Relaxed surfaces of La2Pt6Al (P-3m1)

Miller indices refer to the conventional cell with roughly a = 5.7 Å, c = 6.1 Å. A slab's termination, or an adsorbate's site, needn't be the most stable one. Unless it was free, the lattice is the bulk crystal's, which may come from another functional.

A (0001) slab (2 Al, 4 La and 12 Pt atoms), relaxed in RPBE:
18
Lattice="5.8045 0 0 -2.9022 5.0268 0 0 0 25.4846" pbc="T T F"
Pt 0 1.717 7.871
Pt -1.415 4.168 7.871
Pt 1.415 4.168 7.871
La 2.902 1.676 8.756
Al 0 0 9.713
La 0 3.351 10.682
Pt 1.495 0.863 11.573
Pt 4.309 0.863 11.573
Pt 2.902 3.3 11.573
Pt 0 1.727 13.912
Pt -1.407 4.164 13.912
Pt 1.407 4.164 13.912
La 2.902 1.676 14.802
Al 0 0 15.771
La 0 3.351 16.729
Pt 1.487 0.859 17.613
Pt 4.317 0.859 17.613
Pt 2.902 3.31 17.613

A (0001) slab with O added as an adsorbate (2 Al, 4 La, 1 O and 12 Pt atoms), relaxed in RPBE with the first 12 atoms held:
19
Lattice="5.8045 0 0 -2.9022 5.0268 0 0 0 25.4846" pbc="T T F"
Pt 0 1.717 6.621
Pt -1.415 4.168 6.621
Pt 1.415 4.168 6.621
La 2.902 1.676 7.506
Al 0 0 8.463
La 0 3.351 9.432
Pt 1.495 0.863 10.323
Pt 4.309 0.863 10.323
Pt 2.902 3.3 10.323
Pt 0 1.727 12.662
Pt -1.407 4.164 12.662
Pt 1.407 4.164 12.662
La 2.902 1.677 13.605
Al 2.902 5.012 14.533
La 0 3.346 15.591
Pt 2.902 3.146 16.361
Pt 1.296 0.756 16.508
Pt 4.509 0.756 16.508
O 0 4.868 17.375

A (0001) slab with O added as an adsorbate (2 Al, 4 La, 1 O and 12 Pt atoms), relaxed in RPBE with the first 12 atoms held:
19
Lattice="5.8045 0 0 -2.9022 5.0268 0 0 0 25.4846" pbc="T T F"
Pt 0 1.717 6.621
Pt -1.415 4.168 6.621
Pt 1.415 4.168 6.621
La 2.902 1.676 7.506
Al 0 0 8.463
La 0 3.351 9.432
Pt 1.495 0.863 10.323
Pt 4.309 0.863 10.323
Pt 2.902 3.3 10.323
Pt 0 1.727 12.662
Pt -1.407 4.164 12.662
Pt 1.407 4.164 12.662
La 2.906 1.678 13.592
Al 2.888 5.019 14.549
La -0.006 3.348 15.569
Pt 1.388 0.801 16.405
Pt 4.205 0.938 16.416
Pt 2.915 3.172 16.416
O 1.292 4.097 17.328
